Relaxed structures: P42/n Zr3Ge(110) on P42/mnm IrO2(100)

1 cell of Zr3Ge(110) on 6 of IrO2(100), with [001] along [01-1]; the film is strained by +0.2% and −1.2% in the plane and +0.4% along its normal. The learned potential PET-MAD placed the film on the substrate, for up to three pairs of terminations. DFT then relaxed up to 6 Å on each side of the interface, with the rest of the substrate held and the rest of the film rigid, and the same atoms of each slab alone.

The interface (16 Ge, 36 Ir, 72 O and 48 Zr atoms), relaxed in r2SCAN+rVV10:
172
Lattice="3.1588 4.4701 0 -12.6354 8.9403 0 0 0 43.2" pbc="T T F"
O -0.002 1.662 7.425
O -6.319 6.132 7.425
O -3.161 6.132 7.425
O -0.002 6.132 7.425
O -9.478 10.602 7.425
O -6.319 10.602 7.425
Ir -1.583 2.199 8.427
Ir -7.901 6.669 8.427
Ir -4.742 6.669 8.427
Ir -1.583 6.669 8.427
Ir -11.059 11.139 8.427
Ir -7.901 11.139 8.427
O -3.162 3.123 9.277
O -0.003 3.123 9.277
O -9.48 7.593 9.277
O -6.321 7.593 9.277
O -3.162 7.593 9.277
O -9.48 12.063 9.277
O -4.738 5.361 9.826
O -1.579 5.361 9.826
O 1.58 5.361 9.826
O -11.056 9.831 9.826
O -7.897 9.831 9.826
O -4.738 9.831 9.826
Ir 0 0.009 10.67
Ir -6.317 4.479 10.67
Ir -3.158 4.479 10.67
Ir 0 4.479 10.67
Ir -9.476 8.95 10.67
Ir -6.317 8.95 10.67
O -4.738 3.613 11.54
O -1.579 3.613 11.54
O 1.58 3.613 11.54
O -11.056 8.083 11.54
O -7.897 8.083 11.54
O -4.738 8.083 11.54
O 0 1.378 12.06
O -6.318 5.848 12.06
O -3.159 5.848 12.06
O 0 5.848 12.06
O -9.477 10.318 12.06
O -6.318 10.318 12.06
Ir -1.579 2.235 12.927
Ir 1.579 2.235 12.927
Ir -7.897 6.705 12.927
Ir -4.738 6.705 12.927
Ir -1.579 6.705 12.927
Ir -7.897 11.175 12.927
O -3.159 3.09 13.782
O 0 3.09 13.782
O -9.476 7.56 13.782
O -6.318 7.56 13.782
O -3.159 7.56 13.782
O -9.476 12.03 13.782
O -4.738 5.325 14.307
O -1.579 5.325 14.307
O 1.579 5.325 14.307
O -11.056 9.795 14.307
O -7.897 9.795 14.307
O -4.738 9.795 14.307
Ir -3.158 4.491 15.16
Ir 0.01 4.49 15.161
Ir -9.484 8.939 15.172
Ir -6.322 8.926 15.162
Ir -3.156 8.925 15.155
Ir -9.478 13.405 15.181
O -4.735 3.619 16
O -1.571 3.694 16.015
O -11.054 8.041 16.026
O -7.904 8.094 16.032
O -4.737 8.064 16.038
O 1.574 3.624 16.059
O 0.005 1.395 16.538
O -6.282 5.826 16.505
O -3.146 5.867 16.543
O 0.011 5.91 16.495
O -6.369 10.28 16.531
O -9.484 10.319 16.554
Ir -1.579 2.317 17.338
Ir -7.913 6.623 17.293
Ir -4.725 6.667 17.439
Ir -1.559 6.752 17.402
Ir -11.044 11.144 17.439
Ir -7.919 11.168 17.464
O -3.133 3.126 18.33
O -9.503 12.025 18.284
O -9.418 7.406 18.41
O -6.395 7.38 18.434
O -3.13 7.491 18.353
O -0.003 3.038 18.508
O 1.606 5.386 18.692
O -4.779 9.549 18.694
O -10.993 9.685 18.796
O -4.743 5.282 18.871
O -1.546 5.518 18.998
O -7.944 10.095 19.247
Ir -0.131 0.133 19.727
Ir -6.36 4.547 19.835
Zr -7.941 6.886 19.888
Ir -6.302 9.044 19.899
Ir -3.157 4.771 19.967
Ir 0.282 4.985 20.004
Ir -9.564 9.165 20.015
Zr -1.026 2.561 20.244
O -4.763 7.893 20.721
Zr -1.614 6.651 20.813
O -11.309 8.146 20.835
O -4.766 4.17 21.062
O -7.875 8.581 21.215
O -1.39 4.496 21.257
Zr -7.74 10.67 21.569
O 0.467 2.778 21.774
Zr -5.022 6.073 21.81
Zr 2.365 3.66 21.981
Zr -11.207 9.916 22.057
Zr -4.777 9.292 22.293
Zr -0.115 4.932 22.995
Zr -7.918 7.696 23.224
Ge -4.11 3.273 23.701
Ge -10.702 7.818 23.907
Zr -2.908 5.818 24.407
Ge -5.317 7.354 24.387
Zr -9.381 10.271 24.495
Ge 1.078 3.019 24.566
Zr -6.276 4.761 24.834
Zr -0.088 0.446 24.922
Zr -6.359 9.872 24.93
Zr -1.677 3.034 25.021
Zr -4.372 3.259 26.645
Zr 0.396 5.052 26.575
Zr -7.456 7.347 26.576
Zr -10.505 7.973 26.65
Ge -2.313 5.087 27.045
Ge -8.401 9.892 27.044
Zr -4.373 6.972 27.075
Zr -10.881 11.196 27.075
Ge -0.171 0.217 27.706
Ge -6.259 5.02 27.702
Zr -1.346 2.753 28.222
Zr -5.869 9.755 28.218
Zr -3.903 4.718 29.424
Zr -8.592 11.493 29.42
Zr -1.101 5.924 29.499
Zr -8.785 8.448 29.499
Zr 1.281 4.235 29.896
Zr -6.397 6.769 29.898
Zr -3.599 7.968 29.978
Zr -11.545 10.132 29.978
Zr -1.647 2.937 31.153
Zr -6.165 9.963 31.156
Ge -4.426 3.217 31.716
Ge -10.507 8.023 31.711
Ge 0.883 2.784 32.347
Zr -3.144 5.716 32.337
Ge -5.169 7.629 32.347
Zr -9.276 10.451 32.334
Zr -0.187 0.243 32.734
Zr -6.288 5.014 32.737
Zr -0.059 5.345 32.826
Zr -7.896 7.662 32.83
Zr -1.173 2.845 34.375
Zr -5.906 9.552 34.377
Zr -4.282 3.417 34.556
Zr -10.641 7.826 34.551
Ge -2.176 5.334 34.966
Zr -4.501 6.845 34.968
Ge -8.588 9.67 34.962
Zr -10.787 11.361 34.963
Ge -0.03 0.445 35.557
Ge -6.429 4.81 35.56
Zr 0.447 5.159 35.833
Zr -7.553 7.259 35.84

The strained slab of P42/n Zr3Ge(110) alone (16 Ge and 48 Zr atoms), relaxed in r2SCAN+rVV10:
64
Lattice="3.1588 4.4701 0 -12.6354 8.9403 0 0 0 28" pbc="T T F"
Zr -2.089 7.194 6.856
Zr -10.126 9.227 6.856
Zr -2.083 4.229 7.19
Zr -7.332 10.213 7.193
Zr -4.818 5.722 7.37
Zr -9.652 12.295 7.373
Zr 0.125 2.073 7.499
Zr -4.566 8.844 7.499
Zr 0.439 5.49 8.522
Zr -7.68 7.412 8.523
Ge -3.899 3.576 9.13
Ge -10.481 7.673 9.134
Zr -2.645 6.01 9.714
Zr -9.198 10.149 9.715
Ge 1.388 3.135 9.765
Ge -5.145 7.299 9.766
Zr 0.267 0.492 10.152
Zr -1.314 3.196 10.234
Zr -6.187 4.769 10.152
Zr -6.102 9.83 10.234
Zr -4.119 3.271 11.93
Zr 0.649 5.064 11.859
Zr -7.202 7.359 11.86
Zr -10.252 7.985 11.934
Ge -2.059 5.099 12.329
Ge -8.148 9.904 12.329
Zr -4.12 6.984 12.359
Zr -10.628 11.208 12.359
Ge 0.082 0.229 12.99
Ge -6.006 5.032 12.986
Zr -1.093 2.765 13.506
Zr -5.616 9.768 13.502
Zr -3.649 4.73 14.709
Zr -8.338 11.505 14.704
Zr -0.848 5.936 14.783
Zr -8.532 8.46 14.783
Zr 1.534 4.247 15.18
Zr -6.144 6.781 15.182
Zr -3.346 7.98 15.262
Zr -11.291 10.144 15.262
Zr -1.394 2.949 16.438
Zr -5.912 9.975 16.44
Ge -4.173 3.229 17
Ge -10.253 8.035 16.995
Ge 1.136 2.796 17.631
Zr -2.89 5.728 17.621
Ge -4.915 7.641 17.631
Zr -9.023 10.463 17.619
Zr 0.066 0.255 18.018
Zr -6.035 5.026 18.022
Zr 0.194 5.357 18.111
Zr -7.643 7.674 18.114
Zr -0.92 2.857 19.66
Zr -5.653 9.564 19.661
Zr -4.029 3.429 19.84
Zr -10.388 7.838 19.836
Ge -8.335 9.682 20.246
Zr -10.534 11.373 20.247
Ge -1.923 5.346 20.25
Zr -4.248 6.857 20.252
Ge 0.224 0.457 20.842
Ge -6.176 4.822 20.844
Zr 0.7 5.171 21.117
Zr -7.3 7.271 21.124

The interface (16 Ge, 36 Ir, 72 O and 48 Zr atoms), relaxed in r2SCAN+rVV10:
172
Lattice="3.1588 4.4701 0 -12.6354 8.9403 0 0 0 43.2" pbc="T T F"
O -0.002 1.662 7.522
O -6.319 6.132 7.522
O -3.161 6.132 7.522
O -0.002 6.132 7.522
O -9.478 10.602 7.522
O -6.319 10.602 7.522
Ir -1.583 2.199 8.524
Ir -7.901 6.669 8.524
Ir -4.742 6.669 8.524
Ir -1.583 6.669 8.524
Ir -11.059 11.139 8.524
Ir -7.901 11.139 8.524
O -3.162 3.123 9.373
O -0.003 3.123 9.373
O -9.48 7.593 9.373
O -6.321 7.593 9.373
O -3.162 7.593 9.373
O -9.48 12.063 9.373
O -4.738 5.361 9.922
O -1.579 5.361 9.922
O 1.58 5.361 9.922
O -11.056 9.831 9.922
O -7.897 9.831 9.922
O -4.738 9.831 9.922
Ir 0 0.009 10.766
Ir -6.317 4.479 10.766
Ir -3.158 4.479 10.766
Ir 0 4.479 10.766
Ir -9.476 8.95 10.766
Ir -6.317 8.95 10.766
O -4.738 3.613 11.636
O -1.579 3.613 11.636
O 1.58 3.613 11.636
O -11.056 8.083 11.636
O -7.897 8.083 11.636
O -4.738 8.083 11.636
O 0 1.378 12.156
O -6.318 5.848 12.156
O -3.159 5.848 12.156
O 0 5.848 12.156
O -9.477 10.318 12.156
O -6.318 10.318 12.156
Ir -1.579 2.235 13.023
Ir 1.579 2.235 13.023
Ir -7.897 6.705 13.023
Ir -4.738 6.705 13.023
Ir -1.579 6.705 13.023
Ir -7.897 11.175 13.023
O -3.159 3.09 13.878
O 0 3.09 13.878
O -9.476 7.56 13.878
O -6.318 7.56 13.878
O -3.159 7.56 13.878
O -9.476 12.03 13.878
O -4.738 5.325 14.403
O -1.579 5.325 14.403
O 1.579 5.325 14.403
O -11.056 9.795 14.403
O -7.897 9.795 14.403
O -4.738 9.795 14.403
Ir -9.473 8.927 15.244
Ir -3.156 4.466 15.261
Ir 0.001 4.475 15.267
Ir -6.312 8.938 15.263
Ir -3.163 8.93 15.264
Ir -9.481 13.4 15.26
O -11.043 8.018 16.048
O -4.734 3.57 16.081
O -1.58 3.611 16.099
O 1.568 3.57 16.068
O -4.741 8.031 16.077
O -7.891 8.058 16.063
O -9.465 10.251 16.646
O -0.024 1.337 16.676
O -6.339 5.793 16.685
O -3.137 5.798 16.673
O 0.015 5.825 16.696
O -6.31 10.277 16.695
Ir -1.573 2.279 17.506
Ir -7.914 6.748 17.48
Ir -4.733 6.676 17.484
Ir -1.566 6.732 17.522
Ir -11.052 11.145 17.459
Ir -7.889 11.178 17.495
O -9.477 12.115 18.083
O -3.181 7.602 18.235
O -9.47 7.705 18.321
O -3.132 3.192 18.38
O -6.328 7.587 18.404
O 0.015 3.072 18.488
O -1.436 1.098 19.131
O -11.074 9.959 19.12
O -4.762 5.515 19.174
O -1.541 5.6 19.241
O -7.89 5.655 19.18
O -7.928 10.065 19.16
Ir -9.435 13.254 19.739
Ir -3.203 8.882 19.845
Ir -3.171 4.56 20.018
Ir 0.17 4.677 19.962
Ir -9.499 9.084 19.955
Ir -6.342 9.512 20.208
Zr -6.374 6.819 20.343
Zr -0.03 2.13 20.614
O 1.627 3.373 20.608
O -4.847 8.055 20.612
O -4.783 3.532 20.696
O -7.946 12.303 20.666
O -1.451 3.769 20.994
O -7.834 8.32 21.118
Zr -1.379 6.112 21.328
Zr -9.547 7.269 21.8
Zr -9.554 12.45 22.206
Ge 1.054 5.503 22.38
Zr -5.56 4.387 22.475
Ge -4.938 9.577 22.464
Ge -10.412 9.849 22.711
Ge -3.533 6.152 22.894
Zr -2.258 3.595 23.123
Zr -7.615 9.336 23.21
Zr 0.058 1.42 24.37
Zr -4.778 7.892 24.557
Zr -7.625 6.482 24.735
Zr 0.557 4.463 24.778
Zr -1.801 6.314 25.009
Zr -10.061 8.22 24.983
Zr -9.615 11.265 25.073
Zr -4.595 4.841 25.157
Zr -2.088 3.023 26.224
Zr -7.13 9.352 26.264
Ge 0.678 2.717 26.831
Ge -5.869 6.857 26.826
Zr 2.564 4.667 27.457
Ge -1.465 7.591 27.487
Zr -3.943 8.893 27.457
Ge -8.011 11.722 27.49
Zr -3.569 5.672 27.884
Zr -10.076 9.893 27.887
Zr -0.519 5.046 27.958
Zr -8.46 7.223 27.96
Zr -2.582 3.039 29.581
Zr -5.665 7.127 29.65
Zr -7.274 9.804 29.579
Zr 0.468 2.413 29.654
Ge 1.523 4.964 30.049
Ge -4.566 9.77 30.049
Zr -2.506 7.884 30.08
Zr -8.633 12.6 30.08
Ge -3.778 5.366 30.706
Ge -9.866 10.169 30.711
Zr -1.004 5.122 31.198
Zr -8.713 7.629 31.202
Zr 1.72 3.345 32.435
Zr -6.125 5.655 32.433
Zr -1.274 1.925 32.554
Zr -5.785 8.95 32.553
Zr -3.558 3.677 32.919
Zr -8.193 10.527 32.919
Zr -3.299 6.917 32.972
Zr -11.162 9.199 32.975
Zr -0.727 4.987 34.153
Zr -8.489 7.422 34.15
Ge 0.443 2.429 34.769
Ge -5.686 7.167 34.767
Zr 2.354 4.452 35.158
Zr -3.791 9.159 35.153
Ge -1.699 7.357 35.404
Ge -7.885 12.018 35.405
Zr -3.672 5.451 35.548
Zr -9.897 10.042 35.547
Zr -2.15 2.692 35.692
Zr -6.793 9.525 35.686

The strained slab of P42/n Zr3Ge(110) alone (16 Ge and 48 Zr atoms), relaxed in r2SCAN+rVV10:
64
Lattice="3.1588 4.4701 0 -12.6354 8.9403 0 0 0 26.88" pbc="T T F"
Zr -1.336 5.5 6.63
Zr -9.336 7.592 6.63
Zr 0.233 2.781 6.709
Zr -6.25 7.018 6.708
Ge 1.387 5.325 6.784
Ge -5.104 9.552 6.782
Zr -2.712 8.179 6.997
Zr -9.159 12.466 7
Ge -3.951 5.73 7.44
Ge -10.424 9.982 7.441
Zr -2.717 3.211 8.051
Zr -7.639 9.658 8.051
Zr -0.172 1.215 9.235
Zr -4.909 7.92 9.231
Zr 0.106 4.52 9.322
Zr -7.933 6.556 9.322
Zr -2.212 6.224 9.686
Zr -10.31 8.177 9.687
Zr -5.194 4.821 9.778
Zr -9.98 11.455 9.781
Zr -2.456 3.026 11.009
Zr -7.376 9.473 11.005
Ge 0.322 2.791 11.504
Ge -6.225 6.931 11.499
Zr 2.207 4.74 12.13
Zr -4.299 8.966 12.13
Ge -1.822 7.665 12.16
Ge -8.367 11.796 12.163
Zr -0.876 5.12 12.631
Zr -3.926 5.745 12.557
Zr -8.816 7.297 12.633
Zr -10.432 9.967 12.56
Zr 0.112 2.487 14.328
Zr -2.938 3.113 14.254
Zr -6.021 7.201 14.323
Zr -7.631 9.878 14.252
Ge 1.167 5.038 14.722
Ge -4.922 9.843 14.722
Zr -2.862 7.958 14.753
Zr -8.989 12.674 14.753
Ge -4.135 5.439 15.379
Ge -10.223 10.243 15.384
Zr -1.36 5.195 15.871
Zr -9.07 7.703 15.875
Zr 1.363 3.419 17.108
Zr -6.482 5.728 17.106
Zr -1.63 1.999 17.228
Zr -6.141 9.024 17.226
Zr -3.914 3.751 17.592
Zr -3.655 6.991 17.645
Zr -11.518 9.273 17.648
Zr -8.55 10.601 17.592
Zr -1.083 5.061 18.826
Zr -8.845 7.495 18.823
Ge 0.086 2.503 19.442
Ge -6.043 7.241 19.44
Zr 1.997 4.525 19.831
Zr -4.147 9.232 19.826
Ge -2.055 7.43 20.077
Ge -8.241 12.092 20.078
Zr -4.028 5.525 20.221
Zr -10.253 10.115 20.221
Zr -2.507 2.766 20.365
Zr -7.15 9.599 20.359
